Relaxed structures from a DFT study of the reaction Ge-O-H* + HfCl4 → Ge-O-HfCl3* + HCl (next cycle's ligand exchange; following O-H* + GeCl4 → O-GeCl3* + HCl and then O-GeCl3* + H2O → O-GeCl2(OH)* + HCl and then O-GeCl2(OH)* + H2O → O-GeCl(OH)2* + HCl and then O-GeCl(OH)2* + H2O → O-Ge(OH)3* + HCl; the grafted Ge is bonded to one O of the surface) on α-cristobalite SiO2(101) with 4.9 single silanols per nm²

They can include metastable forms and reference structures, such as a clean host or a free molecule. Learned potentials proposed many of the starting structures, and made any amorphous part.

A slab (Cl3GeH17HfO67Si32), relaxed in r2SCAN+rVV10 with the first 40 atoms held:
121
Lattice="12.8567 0 0 -2.0524 12.6918 0 0 0 27.5" pbc="T T F"
H 7.08 2.814 6
H 3.353 5.987 6
H -0.375 9.16 6
H 8.755 12.333 6
H 1.73 0.184 6.474
H 10.859 3.357 6.474
H 7.132 6.53 6.474
H 3.405 9.703 6.474
O 5.86 1.102 7.332
O 2.133 4.275 7.332
O 11.262 7.448 7.332
O 7.535 10.621 7.332
Si 6.589 2.542 7.355
Si 2.862 5.715 7.355
Si -0.866 8.888 7.355
Si 8.264 12.061 7.355
Si 2.254 0.294 7.843
O 9.266 0.518 7.774
Si 11.383 3.467 7.843
O 5.539 3.691 7.774
Si 7.656 6.64 7.843
O 1.812 6.864 7.774
Si 3.929 9.813 7.843
O 10.942 10.037 7.774
O 0 2.816 7.898
O 9.129 5.989 7.898
O 5.402 9.162 7.898
O 1.675 12.335 7.898
Si 5.232 0.017 8.345
O 2.383 1.84 8.29
Si 1.505 3.19 8.345
O 11.512 5.013 8.29
Si 10.634 6.363 8.345
O 7.785 8.186 8.29
Si 6.907 9.536 8.345
O 4.058 11.358 8.29
O 7.806 2.577 8.414
O 4.078 5.75 8.414
O 0.351 8.923 8.414
O 9.48 12.096 8.414
Si 5.381 4.896 8.849
Si 10.777 11.238 8.846
Si 9.1 1.716 8.853
O 10.408 2.666 8.867
O 6.683 5.849 8.863
Si 1.647 8.065 8.853
O 2.954 9.017 8.865
O -0.774 12.191 8.866
O 5.245 0.639 9.839
O 1.554 3.794 9.842
O 10.653 6.994 9.829
O 6.986 10.191 9.816
O 8.852 1.138 10.343
O 10.562 10.644 10.331
O 5.202 4.346 10.355
O 1.429 7.502 10.351
O 5.604 8.416 11.129
O 1.787 11.624 11.25
Si 4.625 0.345 11.297
O 0.093 2.126 11.251
Si 0.908 3.522 11.295
O 9.352 5.247 11.284
Si 10.065 6.703 11.302
Si 6.363 9.841 11.253
O -0.088 4.737 11.649
O 5.288 10.989 11.637
O 3.641 1.546 11.726
O 9.012 7.865 11.694
Si 11.087 10.831 11.845
O 10.885 0.624 11.94
Si 9.414 1.269 11.857
Si 5.733 4.534 11.873
Si 1.965 7.664 11.871
O 3.454 7.048 11.986
O -0.304 10.179 12.023
O 7.202 3.908 12.058
Si 12.395 1.052 12.333
O 9.532 2.811 12.311
O 5.826 6.085 12.321
Si 4.983 7.459 12.279
O 2.08 9.219 12.304
O -1.631 12.387 12.251
O 5.821 0.289 12.388
O 2.067 3.494 12.428
Si 8.747 4.224 12.394
O 11.264 6.766 12.381
O 7.498 9.85 12.395
Si 1.219 10.584 12.36
Si 5.093 12.151 12.732
O 8.42 0.427 12.836
Si 3.439 2.738 12.806
O 4.696 3.744 12.82
Si -0.31 5.873 12.784
Si 8.834 9.027 12.814
O 10.077 10.064 12.842
O 0.986 6.843 12.856
O 5.174 8.342 13.637
O 12.487 1.715 13.805
O 1.394 11.306 13.801
O 8.877 4.891 13.867
H 4.991 10.323 14.013
H 9.763 4.962 14.245
O -0.681 5.18 14.204
O 4.831 11.283 14.163
O 3.271 2.161 14.322
O 8.74 8.437 14.311
H -0.3 4.318 14.401
H 4.611 8.194 14.414
H 0.106 1.17 14.461
H 8.259 7.619 14.457
H 4.109 1.981 14.787
H 2.108 1.06 14.916
O 1.512 0.315 15.167
H -1.42 10.188 15.257
Ge 0.428 11.559 15.275
Cl 6.076 1.201 15.391
O -0.532 10.164 15.634
Cl 3.377 9.185 15.867
Hf 3.601 11.591 16.023
O 1.735 11.809 16.399
Cl 4.738 11.645 18.029

A slab (Cl3GeH17HfO67Si32), relaxed in r2SCAN+rVV10 with the first 40 atoms held:
121
Lattice="12.8567 0 0 -2.0524 12.6918 0 0 0 27.5" pbc="T T F"
H 7.08 2.814 6
H 3.353 5.987 6
H -0.375 9.16 6
H 8.755 12.333 6
H 1.73 0.184 6.474
H 10.859 3.357 6.474
H 7.132 6.53 6.474
H 3.405 9.703 6.474
O 5.86 1.102 7.332
O 2.133 4.275 7.332
O 11.262 7.448 7.332
O 7.535 10.621 7.332
Si 6.589 2.542 7.355
Si 2.862 5.715 7.355
Si -0.866 8.888 7.355
Si 8.264 12.061 7.355
Si 2.254 0.294 7.843
O 9.266 0.518 7.774
Si 11.383 3.467 7.843
O 5.539 3.691 7.774
Si 7.656 6.64 7.843
O 1.812 6.864 7.774
Si 3.929 9.813 7.843
O 10.942 10.037 7.774
O 0 2.816 7.898
O 9.129 5.989 7.898
O 5.402 9.162 7.898
O 1.675 12.335 7.898
Si 5.232 0.017 8.345
O 2.383 1.84 8.29
Si 1.505 3.19 8.345
O 11.512 5.013 8.29
Si 10.634 6.363 8.345
O 7.785 8.186 8.29
Si 6.907 9.536 8.345
O 4.058 11.358 8.29
O 7.806 2.577 8.414
O 4.078 5.75 8.414
O 0.351 8.923 8.414
O 9.48 12.096 8.414
Si 9.105 1.719 8.85
Si 5.383 4.898 8.846
Si 10.774 11.236 8.849
O 10.409 2.671 8.865
O 6.682 5.852 8.862
Si 1.648 8.064 8.853
O 2.952 9.019 8.864
O -0.775 12.188 8.868
O 5.239 0.65 9.833
O 10.68 7.006 9.82
O 6.93 10.192 9.822
O 1.539 3.77 9.856
O 8.896 1.141 10.344
O 5.221 4.339 10.349
O 1.45 7.481 10.346
O 10.524 10.64 10.326
O 9.345 5.239 11.212
O 5.536 8.452 11.177
O 1.773 11.629 11.214
Si 4.602 0.355 11.285
O 0.134 2.087 11.323
Si 0.919 3.501 11.323
Si 10.056 6.692 11.269
Si 6.311 9.868 11.27
O 8.983 7.838 11.639
O 3.607 1.553 11.71
O -0.094 4.707 11.674
O 5.263 11.023 11.703
Si 11.068 10.764 11.843
Si 9.447 1.292 11.859
Si 5.757 4.538 11.863
Si 1.972 7.658 11.87
O -0.314 10.116 11.936
O 10.906 0.632 12.006
O 3.455 7.047 12.035
O 7.227 3.914 12.066
O 9.578 2.838 12.297
O 5.855 6.091 12.296
Si 4.985 7.45 12.333
O 2.08 9.22 12.274
Si 1.191 10.567 12.299
O -1.636 12.31 12.287
O 5.793 0.344 12.381
Si 12.435 0.999 12.393
Si 8.776 4.239 12.361
O 11.23 6.738 12.378
O 7.481 9.868 12.38
O 2.085 3.511 12.453
O 8.413 0.492 12.82
Si 3.461 2.744 12.802
O 4.719 3.746 12.803
Si -0.323 5.872 12.779
O 0.964 6.847 12.84
Si 8.778 8.982 12.769
O 10.064 9.962 12.822
Si 5.074 12.231 12.752
O 1.325 11.297 13.723
O 8.971 4.952 13.812
O 5.116 8.223 13.761
O 12.585 1.614 13.883
H 9.854 4.884 14.199
O -0.699 5.211 14.217
O 8.44 8.301 14.202
O 3.365 2.162 14.326
H 5.918 8.095 14.281
H 4.99 10.56 14.278
O 4.829 11.522 14.251
H 8.762 7.406 14.356
H 0.23 1.069 14.515
H -0.227 4.418 14.487
H 4.227 2.111 14.775
H 2.265 1.077 15.088
Cl 6.42 1.602 15.298
Ge 0.715 11.589 15.322
O 1.731 0.304 15.384
O -0.152 10.166 15.807
O 2.183 11.886 16.225
Hf 4.058 12.134 16.326
H -0.679 10.292 16.602
Cl 5.003 9.977 16.698
Cl 6.484 0.225 18.486

A slab (Cl3GeH17HfO67Si32), relaxed in r2SCAN+rVV10 with the first 40 atoms held:
121
Lattice="12.8567 0 0 -2.0524 12.6918 0 0 0 27.5" pbc="T T F"
H 7.08 2.814 6
H 3.353 5.987 6
H -0.375 9.16 6
H 8.755 12.333 6
H 1.73 0.184 6.474
H 10.859 3.357 6.474
H 7.132 6.53 6.474
H 3.405 9.703 6.474
O 5.86 1.102 7.332
O 2.133 4.275 7.332
O 11.262 7.448 7.332
O 7.535 10.621 7.332
Si 6.589 2.542 7.355
Si 2.862 5.715 7.355
Si -0.866 8.888 7.355
Si 8.264 12.061 7.355
Si 2.254 0.294 7.843
O 9.266 0.518 7.774
Si 11.383 3.467 7.843
O 5.539 3.691 7.774
Si 7.656 6.64 7.843
O 1.812 6.864 7.774
Si 3.929 9.813 7.843
O 10.942 10.037 7.774
O 0 2.816 7.898
O 9.129 5.989 7.898
O 5.402 9.162 7.898
O 1.675 12.335 7.898
Si 5.232 0.017 8.345
O 2.383 1.84 8.29
Si 1.505 3.19 8.345
O 11.512 5.013 8.29
Si 10.634 6.363 8.345
O 7.785 8.186 8.29
Si 6.907 9.536 8.345
O 4.058 11.358 8.29
O 7.806 2.577 8.414
O 4.078 5.75 8.414
O 0.351 8.923 8.414
O 9.48 12.096 8.414
Si 5.381 4.897 8.849
Si 10.777 11.238 8.847
Si 9.101 1.717 8.852
O 10.408 2.667 8.867
O 6.683 5.849 8.863
Si 1.646 8.065 8.853
O 2.954 9.016 8.866
O -0.774 12.191 8.866
O 5.242 0.634 9.841
O 1.557 3.79 9.844
O 10.656 6.997 9.828
O 6.98 10.185 9.819
O 8.858 1.139 10.342
O 10.559 10.648 10.331
O 5.204 4.347 10.355
O 1.425 7.5 10.35
O 5.588 8.414 11.132
Si 4.625 0.334 11.3
O 0.112 2.107 11.252
Si 0.916 3.509 11.298
O 9.356 5.237 11.266
Si 10.063 6.695 11.296
Si 6.356 9.834 11.256
O 1.792 11.611 11.255
O 5.287 10.987 11.645
O 3.639 1.533 11.734
O -0.09 4.716 11.654
O 9.002 7.846 11.691
Si 11.083 10.816 11.849
O 10.894 0.624 11.939
Si 9.424 1.271 11.853
Si 5.735 4.534 11.873
Si 1.958 7.654 11.872
O 3.445 7.033 11.983
O -0.307 10.163 12.006
O 7.206 3.91 12.057
Si 12.406 1.038 12.335
O 9.539 2.812 12.311
O 5.821 6.084 12.326
Si 4.971 7.454 12.282
O 2.074 9.206 12.314
O -1.628 12.37 12.267
O 5.824 0.287 12.389
O 2.073 3.485 12.433
Si 8.753 4.223 12.386
O 11.259 6.749 12.377
O 7.489 9.834 12.399
Si 1.21 10.57 12.358
Si 5.101 12.157 12.731
O 8.429 0.43 12.83
Si 3.447 2.73 12.81
O 4.702 3.737 12.817
Si -0.315 5.857 12.782
Si 8.826 9.009 12.813
O 10.062 10.048 12.828
O 0.98 6.827 12.854
O 5.147 8.342 13.638
O 12.498 1.706 13.807
O 1.384 11.294 13.797
O 8.89 4.902 13.853
H 4.988 10.344 14.038
H 9.778 4.966 14.228
O -0.687 5.164 14.203
O 4.854 11.309 14.176
O 3.296 2.161 14.332
O 8.721 8.406 14.304
H -0.324 4.291 14.385
H 8.303 7.549 14.422
H 4.612 8.176 14.429
H 0.126 1.167 14.46
H 4.142 2.005 14.791
H 2.116 1.1 14.981
O 1.532 0.341 15.216
Ge 0.486 11.605 15.284
Cl 6.172 1.273 15.362
O -0.46 10.197 15.634
H -1.364 10.396 15.902
Cl 3.486 9.275 15.971
Hf 3.692 11.684 16.056
O 1.82 11.923 16.365
Cl 4.787 11.806 18.087

A slab (Cl3GeH17HfO67Si32), relaxed in r2SCAN+rVV10 with the first 40 atoms held:
121
Lattice="12.8567 0 0 -2.0524 12.6918 0 0 0 27.5" pbc="T T F"
H 7.08 2.814 6
H 3.353 5.987 6
H -0.375 9.16 6
H 8.755 12.333 6
H 1.73 0.184 6.474
H 10.859 3.357 6.474
H 7.132 6.53 6.474
H 3.405 9.703 6.474
O 5.86 1.102 7.332
O 2.133 4.275 7.332
O 11.262 7.448 7.332
O 7.535 10.621 7.332
Si 6.589 2.542 7.355
Si 2.862 5.715 7.355
Si -0.866 8.888 7.355
Si 8.264 12.061 7.355
Si 2.254 0.294 7.843
O 9.266 0.518 7.774
Si 11.383 3.467 7.843
O 5.539 3.691 7.774
Si 7.656 6.64 7.843
O 1.812 6.864 7.774
Si 3.929 9.813 7.843
O 10.942 10.037 7.774
O 0 2.816 7.898
O 9.129 5.989 7.898
O 5.402 9.162 7.898
O 1.675 12.335 7.898
Si 5.232 0.017 8.345
O 2.383 1.84 8.29
Si 1.505 3.19 8.345
O 11.512 5.013 8.29
Si 10.634 6.363 8.345
O 7.785 8.186 8.29
Si 6.907 9.536 8.345
O 4.058 11.358 8.29
O 7.806 2.577 8.414
O 4.078 5.75 8.414
O 0.351 8.923 8.414
O 9.48 12.096 8.414
Si 9.106 1.72 8.85
Si 10.772 11.236 8.845
O 10.41 2.672 8.865
Si 5.38 4.895 8.854
O 6.683 5.849 8.862
Si 1.65 8.066 8.854
O 2.954 9.02 8.865
O -0.775 12.186 8.869
O 5.245 0.654 9.833
O 1.536 3.781 9.848
O 10.677 6.994 9.827
O 6.944 10.183 9.821
O 8.91 1.14 10.344
O 10.5 10.638 10.318
O 5.205 4.347 10.36
O 1.457 7.506 10.358
O 9.345 5.217 11.223
O 5.571 8.415 11.181
O 1.792 11.615 11.183
Si 4.61 0.352 11.287
O 0.149 2.091 11.324
Si 0.935 3.509 11.32
Si 10.052 6.673 11.275
Si 6.318 9.847 11.262
O 8.978 7.82 11.644
O 3.598 1.526 11.723
O -0.091 4.708 11.673
O 5.246 10.988 11.662
Si 11.06 10.75 11.826
Si 9.446 1.276 11.865
Si 5.725 4.512 11.888
Si 1.967 7.676 11.885
O -0.318 10.105 11.881
O 10.92 0.645 12.025
O 7.208 3.905 12.06
O 3.453 7.08 12.063
O 9.548 2.818 12.328
O 5.823 6.064 12.342
O 2.061 9.233 12.327
Si 1.173 10.581 12.265
O -1.636 12.294 12.28
O 5.802 0.32 12.385
Si 12.456 0.994 12.381
O 2.106 3.529 12.429
Si 8.753 4.224 12.368
O 11.223 6.723 12.389
Si 4.994 7.444 12.351
O 7.485 9.868 12.377
Si 5.076 12.182 12.733
O 8.427 0.429 12.795
Si 3.444 2.702 12.843
O 4.708 3.702 12.826
Si -0.319 5.866 12.781
O 0.958 6.858 12.846
Si 8.776 8.971 12.768
O 10.072 9.942 12.817
O 1.214 11.39 13.658
O 8.939 4.949 13.816
O 5.138 8.245 13.77
O -0.194 1.604 13.876
H 9.811 4.86 14.223
O -0.667 5.206 14.227
O 8.424 8.294 14.199
H 4.981 10.462 14.173
O 4.839 11.426 14.202
O 3.363 2.145 14.347
H 5.966 8.143 14.258
H 8.733 7.395 14.351
H 0.205 1.006 14.519
H -0.177 4.419 14.484
H 2.72 1.481 14.63
Ge 0.991 11.359 15.369
Cl 6.981 1.496 15.466
O 1.947 0.039 15.603
O 0.19 9.929 15.954
O 2.534 11.593 16.11
H 0.808 9.275 16.299
Hf 4.366 12.098 16.38
H 1.832 0.248 16.537
Cl 5.761 10.219 16.744
Cl 6.28 0.083 18.612
